Relaxed structures: P4/nmm SrTiN2(001) on Cmc21 Bi2SiO5(100)

2 cells of SrTiN2(001) on 1 of Bi2SiO5(100), with [1-10] along [001]; the film is strained by −0.3% and −3.1% in the plane and +1.6% along its normal. The learned potential PET-MAD placed the film on the substrate, for up to three pairs of terminations. DFT then relaxed up to 6 Å on each side of the interface, with the rest of the substrate held and the rest of the film rigid, and the same atoms of each slab alone.

The interface (12 Bi, 24 N, 30 O, 6 Si, 12 Sr and 12 Ti atoms), relaxed in r2SCAN+rVV10:
96
Lattice="5.3101 0 0 0 5.467 0 0 0 60.48" pbc="T T F"
O 4.332 0.545 7.596
O 1.677 4.925 7.597
Bi 2.576 0.997 8.585
Bi 5.229 4.471 8.583
O 0.497 0.622 10.021
O 3.154 4.851 10.023
O 4.14 2.574 10.927
O 1.484 2.9 10.927
Si 0.269 1.761 11.139
Si 2.924 3.71 11.139
O 0.339 1.185 12.645
O 2.995 4.289 12.642
Bi 2.676 1.211 13.657
Bi 0.021 4.256 13.657
O 4.106 0.052 14.94
O 1.451 5.415 14.94
O 1.451 2.681 14.952
O 4.106 2.786 14.952
Bi 0.021 1.523 16.235
Bi 2.676 3.944 16.235
O 3.047 1.783 17.341
O 0.392 3.684 17.341
O 1.522 0.13 18.73
Si 2.939 0.979 18.73
Si 0.284 4.488 18.73
O 4.177 5.337 18.73
O 3.047 1.783 20.119
O 0.392 3.684 20.119
Bi 0.021 1.523 21.225
Bi 2.676 3.944 21.225
O 4.106 0.052 22.519
O 1.451 2.681 22.508
O 4.106 2.786 22.508
O 1.451 5.415 22.519
Bi 2.676 1.211 23.802
Bi 0.021 4.256 23.802
O 2.99 4.449 24.796
O 0.424 0.956 24.993
Si 0.277 1.832 26.329
O 4.167 2.658 26.282
Si 2.931 3.767 26.257
O 1.496 2.951 26.379
O 3.128 4.743 27.515
O 0.331 1.072 27.761
Bi 5.217 4.618 28.521
Bi 2.584 1.366 29.719
O 4.048 5.435 30.046
O 1.313 5.296 30.059
Sr 2.641 4.087 31.82
Sr 5.294 1.027 31.923
N 2.628 1.445 31.986
N 5.281 3.691 32.153
Ti 2.632 1.283 33.872
Ti 5.287 3.884 33.9
N 1.317 5.343 34.456
N 3.948 5.343 34.455
N 1.321 2.575 34.678
N 3.945 2.575 34.68
Ti 2.633 3.977 35.246
Ti 5.287 1.207 35.25
N 5.287 1.224 37.079
N 2.632 3.958 37.079
Sr 2.633 1.227 37.215
Sr 5.288 3.961 37.215
Sr 5.288 1.227 39.709
Sr 2.633 3.961 39.709
N 2.633 1.223 39.846
N 5.288 3.957 39.846
Ti 2.632 1.224 41.684
Ti 5.287 3.957 41.684
N 1.305 2.589 42.37
N 3.96 2.591 42.373
N 1.305 5.324 42.373
N 3.96 5.323 42.37
Ti 5.287 1.225 43.059
Ti 2.632 3.958 43.059
N 5.287 1.224 44.897
N 2.632 3.958 44.897
Sr 2.633 1.227 45.033
Sr 5.288 3.961 45.033
Sr 5.288 1.227 47.527
Sr 2.633 3.961 47.527
N 2.633 1.223 47.664
N 5.288 3.957 47.664
Ti 2.633 1.225 49.5
Ti 5.288 3.958 49.5
N 1.303 2.591 50.174
N 3.958 2.591 50.175
N 1.303 5.324 50.175
N 3.958 5.325 50.174
Ti 5.289 1.226 50.856
Ti 2.634 3.959 50.856
N 5.292 1.223 52.681
N 2.637 3.956 52.681
Sr 2.639 1.231 52.879
Sr 5.294 3.964 52.879

The strained slab of P4/nmm SrTiN2(001) alone (24 N, 12 Sr and 12 Ti atoms), relaxed in r2SCAN+rVV10:
48
Lattice="5.3101 0 0 0 5.467 0 0 0 34.56" pbc="T T F"
Sr 5.29 1.234 6.815
Sr 2.635 3.968 6.815
N 2.634 1.233 6.969
N 5.289 3.966 6.969
Ti 2.635 1.233 8.792
Ti 5.289 3.967 8.792
N 1.307 2.6 9.477
N 3.962 2.6 9.477
N 1.307 5.333 9.477
N 3.962 5.333 9.476
Ti 5.29 1.233 10.162
Ti 2.634 3.967 10.162
N 5.289 1.233 11.992
N 2.635 3.966 11.992
Sr 2.635 1.236 12.128
Sr 5.29 3.969 12.128
Sr 5.29 1.236 14.622
Sr 2.635 3.969 14.622
N 2.635 1.232 14.759
N 5.29 3.965 14.759
Ti 2.634 1.232 16.597
Ti 5.289 3.966 16.597
N 1.307 2.598 17.283
N 3.962 2.599 17.286
N 1.307 5.333 17.286
N 3.962 5.331 17.283
Ti 5.289 1.234 17.972
Ti 2.634 3.967 17.972
N 5.289 1.233 19.81
N 2.635 3.966 19.81
Sr 2.635 1.236 19.946
Sr 5.29 3.969 19.946
Sr 5.29 1.236 22.44
Sr 2.635 3.969 22.44
N 2.635 1.232 22.577
N 5.29 3.965 22.577
Ti 2.635 1.233 24.413
Ti 5.29 3.967 24.413
N 1.305 2.6 25.087
N 3.96 2.599 25.088
N 1.305 5.333 25.088
N 3.96 5.333 25.087
Ti 5.291 1.235 25.769
Ti 2.636 3.968 25.769
N 5.294 1.231 27.593
N 2.639 3.965 27.593
Sr 2.642 1.239 27.792
Sr 5.296 3.973 27.792
